Relaxed surfaces of ZrHfO4 (Pc)

Miller indices refer to the conventional cell with roughly a = 5.0 Å, b = 5.3 Å, c = 5.1 Å, beta = 90.0°. A slab's termination, or an adsorbate's site, needn't be the most stable one. Unless it was free, the lattice is the bulk crystal's, which may come from another functional.

A (111) slab (16 Hf, 64 O and 16 Zr atoms), relaxed in r2SCAN with the first 40 atoms held:
96
Lattice="7.2973 0 0 0.3387 12.481 0 0 0 26.8674" pbc="T T F"
O 7.092 0.066 11.514
Zr 1.764 0.928 11.523
O 3.613 6.306 11.514
Zr 5.582 7.168 11.523
Hf 5.29 0.998 11.617
Hf 1.811 7.238 11.617
Zr 3.907 4.178 11.706
Zr 0.427 10.419 11.706
Hf 0.146 4.254 11.808
Hf 3.964 10.494 11.808
O 5.625 2.997 12.221
O 2.146 9.237 12.221
O 3.599 0.11 12.563
O 2.106 3.941 12.633
O 7.417 6.35 12.563
O 5.924 10.181 12.633
O 1.222 1.392 13.434
O 5.04 7.633 13.434
O 4.496 4.743 13.694
O 1.017 10.983 13.694
O 5.76 1.016 13.816
O 2.281 7.256 13.816
O 7.26 4.207 13.931
O 3.78 10.447 13.931
O 3.595 2.184 14.481
Zr 5.563 3.046 14.49
O 7.413 8.425 14.481
Zr 2.084 9.286 14.49
Hf 1.793 3.116 14.584
Hf 5.611 9.356 14.584
Zr 3.888 0.056 14.673
Zr 0.409 6.297 14.673
Hf 0.128 0.132 14.775
Hf 3.946 6.372 14.775
O 2.128 5.115 15.187
O 5.946 11.355 15.187
O 0.101 2.228 15.53
O 3.919 8.469 15.53
O 5.906 6.059 15.6
O 2.426 12.3 15.6
O 1.379 9.563 7.691
O 4.167 0.604 7.771
O 3.751 6.294 7.866
O 7.091 0.086 7.986
O 6.366 3.704 8.02
O 5.759 9.433 7.963
O 0.3 6.362 8.061
O 1.886 3.345 8.154
Zr 5.534 11.522 8.544
Zr 2.006 5.385 8.602
O 3.605 10.535 8.57
Hf 5.463 5.339 8.687
Zr 3.962 8.493 8.742
Hf 1.68 11.311 8.704
Zr 7.339 2.087 8.753
Hf 7.447 8.417 8.756
Hf 3.513 2.12 8.89
O 1.887 0.902 9.241
O 5.584 7.287 9.325
O 3.914 4.213 9.477
O 2.148 7.735 9.566
O 5.538 1.716 9.685
O 7.388 10.509 9.657
O 1.363 5.349 10.503
O 5.05 11.739 10.482
O 0.591 2.592 10.706
O 4.397 8.855 10.732
O 5.88 5.197 10.777
O 2.28 11.379 10.845
O 7.319 8.317 10.932
O 3.409 2.147 10.99
O 5.06 3.618 16.336
O 1.52 9.809 16.345
O 4.587 0.788 16.475
O 1.028 6.894 16.609
O 2.255 3.072 16.751
O 6.015 9.344 16.792
O 7.222 0.152 16.907
O 3.783 6.333 16.869
Zr 2.195 5.053 17.352
Zr 0.453 2.174 17.579
Hf 5.558 5.191 17.567
Zr 4.195 8.372 17.602
Hf 2.023 11.528 17.577
Zr 5.818 11.54 17.578
Hf 0.514 8.557 17.672
O 3.871 10.567 17.708
O 0.27 4.512 17.811
Hf 4.179 2.037 17.957
O 2.007 0.982 18.327
O 5.844 7.217 18.297
O 6.046 2.522 18.503
O 3.821 4.342 18.488
O 2.378 8.26 18.485
O 0.399 10.59 18.485
O 4.763 0.295 18.889

A (010) slab (4 Hf, 16 O and 4 Zr atoms), relaxed in r2SCAN with the first 8 atoms held:
24
Lattice="5.0521 0 0 0.0266 5.0787 0 0 0 25.3316" pbc="T T F"
Hf 1.377 3.814 11.18
Zr 3.721 1.277 11.512
O 4.73 4.513 12.047
O 2.338 2.538 12.566
O 2.351 5.077 12.766
O 4.717 1.973 13.284
Zr 3.734 3.817 13.82
Hf 1.364 1.275 14.151
O 2.577 0.062 7.668
O 5.063 2.393 7.869
Zr 3.789 3.842 8.589
Hf 1.33 1.225 8.801
O 0.283 4.729 9.448
O 2.649 2.574 9.734
O 2.659 0.019 10.248
O 0.292 2.099 10.606
O 0.306 4.639 14.725
O 2.672 2.559 15.084
O 2.635 0.035 15.598
O 0.27 2.189 15.883
Hf 1.343 3.764 16.531
Zr 3.775 1.302 16.742
O 5.077 4.933 17.463
O 2.591 2.602 17.664

A (111) slab (8 Hf, 32 O and 8 Zr atoms), relaxed in r2SCAN with the first 21 atoms held:
48
Lattice="7.1449 0 0 3.5535 6.3736 0 0 0 26.0668" pbc="T T F"
O 5.192 1.887 10.727
O 1.918 1.175 10.85
O 7.006 4.039 10.964
Zr 7.193 1.992 11.523
O 10.541 6.227 11.514
Hf 8.85 5.107 11.617
Zr 5.398 5.447 11.706
Hf 3.501 2.199 11.808
O 7.267 6.372 12.221
O 8.802 3.197 12.563
O 4.728 3.758 12.633
O 6.524 1.746 13.434
O 5.192 6.237 13.694
O 9.063 5.526 13.816
O 3.452 2.015 13.931
O 6.988 4.203 14.481
Zr 7.193 6.342 14.49
Hf 5.296 3.083 14.584
Zr 8.989 3.424 14.673
Hf 7.092 0.176 14.775
O 3.713 4.349 15.187
O 6.473 5.819 7.621
O 8.78 3.801 7.835
O 5.358 3.206 7.998
O 10.523 6.2 7.981
O 3.369 1.842 8.622
Zr 3.461 4.012 8.554
Hf 1.68 0.615 8.671
Zr 5.402 1.171 8.735
Hf 7.049 4.27 8.699
O 7.253 2.005 9.315
O 5.142 5.233 9.716
O 8.354 5.778 9.748
O 2.971 3.758 10.559
O 5.21 1.166 15.629
O 1.196 1.725 15.719
O 6.513 6.151 16.462
O 5.507 3.449 16.811
O 8.799 4.161 16.78
O 10.556 6.343 16.923
Zr 3.727 4.321 17.358
Hf 1.62 1.08 17.594
Zr 5.411 1.33 17.654
Hf 7.078 4.695 17.728
O 3.377 2.271 17.94
O 7.189 2.187 18.386
O 5.177 5.456 18.511
O 8.211 6.1 18.615

A (11-1) slab (16 Hf, 64 O and 16 Zr atoms), relaxed in r2SCAN with the first 40 atoms held:
96
Lattice="7.2973 0 0 -0.265 12.5258 0 0 0 26.825" pbc="T T F"
O 7.111 4.987 11.24
O 3.33 11.249 11.24
O 5.625 1.125 11.287
O 1.844 7.388 11.287
O 3.618 4.006 11.618
O -0.164 10.269 11.618
Zr 1.782 5.253 12.06
Zr 5.298 11.516 12.06
Zr 3.907 1.99 12.242
Hf 5.309 5.187 12.156
Zr 0.126 8.253 12.242
Hf 1.528 11.45 12.156
O 2.106 1.036 12.313
Hf 0.146 1.918 12.346
O 5.622 7.299 12.313
Hf 3.662 8.181 12.346
O 5.779 3.109 12.877
O 1.997 9.372 12.877
O 3.478 6.154 12.98
O 6.995 12.417 12.98
O 1.241 3.592 13.111
O 4.757 9.855 13.111
O 4.496 0.287 13.412
O 0.715 6.55 13.412
O 3.613 2.853 14.196
O 5.644 5.255 14.243
O -0.168 9.116 14.196
O 1.863 11.518 14.243
O 0.12 1.873 14.574
O 3.636 8.136 14.574
Zr 5.582 3.12 15.016
Zr 1.8 9.383 15.016
Hf 1.811 3.054 15.112
Hf 5.327 9.316 15.112
Zr 3.925 6.12 15.198
Zr 0.144 12.383 15.198
O 2.124 5.166 15.27
Hf 0.165 6.048 15.302
O 5.641 11.429 15.27
Hf 3.681 12.311 15.302
O 4.426 5.388 7.923
O 3.172 7.672 8.344
O 5.427 9.516 8.341
O 7.143 0.944 8.364
O 1.876 3.265 8.37
O -0.054 6.126 8.485
O 3.416 12.411 8.539
Zr 5.027 7.1 8.812
O 1.627 9.626 8.979
O 5.636 3.194 9.12
Zr 1.709 1.155 9.154
Zr 0.214 4.164 9.235
Zr 3.681 10.315 9.239
Hf 5.312 1.014 9.253
Hf 3.711 4.161 9.288
Hf 1.457 7.317 9.266
Hf 7.04 10.185 9.493
O 2.003 5.306 9.921
O 3.53 2.005 10.033
O 5.48 11.511 9.951
O 6.986 8.216 10.076
O 0.929 12.008 10.198
O 4.644 5.873 10.333
O 0.71 2.465 10.511
O 4.155 8.811 10.53
O 5.859 7.297 15.82
O 2.241 0.964 15.867
O -0.004 4.026 15.957
O 3.404 10.335 16.024
O 5.142 1.438 16.068
O 1.371 7.694 16.106
O 0.615 10.514 16.339
O 4.516 4.386 16.361
O 3.712 6.886 17.12
O 2.19 3.147 17.154
O 0.095 0.412 17.272
O 5.391 9.38 17.331
O 3.67 12.419 17.484
O 0.09 6.04 17.567
Zr 5.724 7.235 17.936
Hf 5.552 1.074 18.038
Hf 1.913 7.208 18.041
Zr 2.091 1.034 18.079
Zr 0.596 3.946 18.127
O 5.978 3.104 18.22
Hf -0.046 10.498 18.208
Zr 3.791 10.464 18.152
Hf 4.045 4.106 18.265
O 0.132 8.491 18.655
O 3.828 2.055 18.848
O 2.215 5.231 18.788
O 2.939 8.795 18.798
O 1.655 11.461 18.764
O 5.539 11.473 18.93
O 5.1 5.674 19.009
O 0.973 2.245 19.185

A (120) slab (10 Hf, 40 O and 10 Zr atoms), relaxed in r2SCAN with the first 20 atoms held:
60
Lattice="5.0788 0 0 -0.0529 11.3938 0 0 0 25.9096" pbc="T T F"
O 4.511 0.021 11.073
Hf 3.769 9.504 11.091
Hf 1.256 3.963 11.391
O 4.524 5.107 11.405
O 1.971 0.592 12.17
Zr 3.81 1.72 12.186
O 1.985 5.667 12.48
Zr 1.244 7.567 12.474
O 2.497 9.286 12.767
O 2.535 3.251 12.94
O -0.042 9.379 12.944
O -0.004 3.346 13.122
Hf 3.795 5.024 13.425
O 4.484 6.934 13.407
O 4.55 0.627 13.74
Hf 1.229 10.877 13.725
O 1.945 7.506 14.504
Zr 3.783 8.633 14.521
O 2.011 1.187 14.815
Zr 1.27 3.086 14.809
O 2.426 3.629 7.377
O 2.099 9.463 7.38
Zr 1.383 5.178 7.988
Zr 3.306 10.802 8.134
O 2.58 6.793 8.154
O 2.226 1.035 8.324
O 0.096 6.907 8.337
O 4.741 1.1 8.41
O 4.707 4.426 8.714
Hf 3.565 2.702 8.755
Hf 1.324 8.395 8.9
O 4.689 9.67 9.068
O 2.146 4.931 9.836
Zr 3.872 6.285 9.774
O 2.206 10.306 9.882
Zr 1.093 0.789 10.028
O 2.467 2.404 10.452
O 2.532 7.792 10.567
O 5.032 2.486 10.651
O -0.01 7.865 10.789
O 2.546 4.771 15.106
O 2.47 10.128 15.238
O 0.01 4.827 15.333
O 4.991 10.22 15.438
Hf 3.65 0.391 15.859
O 4.778 2.255 16.03
Hf 1.352 6.304 16.129
O 4.74 7.685 16.084
O 2.148 2.958 16.846
Zr 3.898 4.196 17.041
O 2.211 8.167 17.162
Zr 1.003 9.875 17.162
O 2.196 0.148 17.459
O 4.75 0.14 17.577
O 2.673 5.711 17.568
Hf 0.789 1.771 17.73
O 0.089 5.817 17.751
Hf 3.946 7.404 17.883
O 4.693 3.108 18.534
O 4.971 8.936 18.554
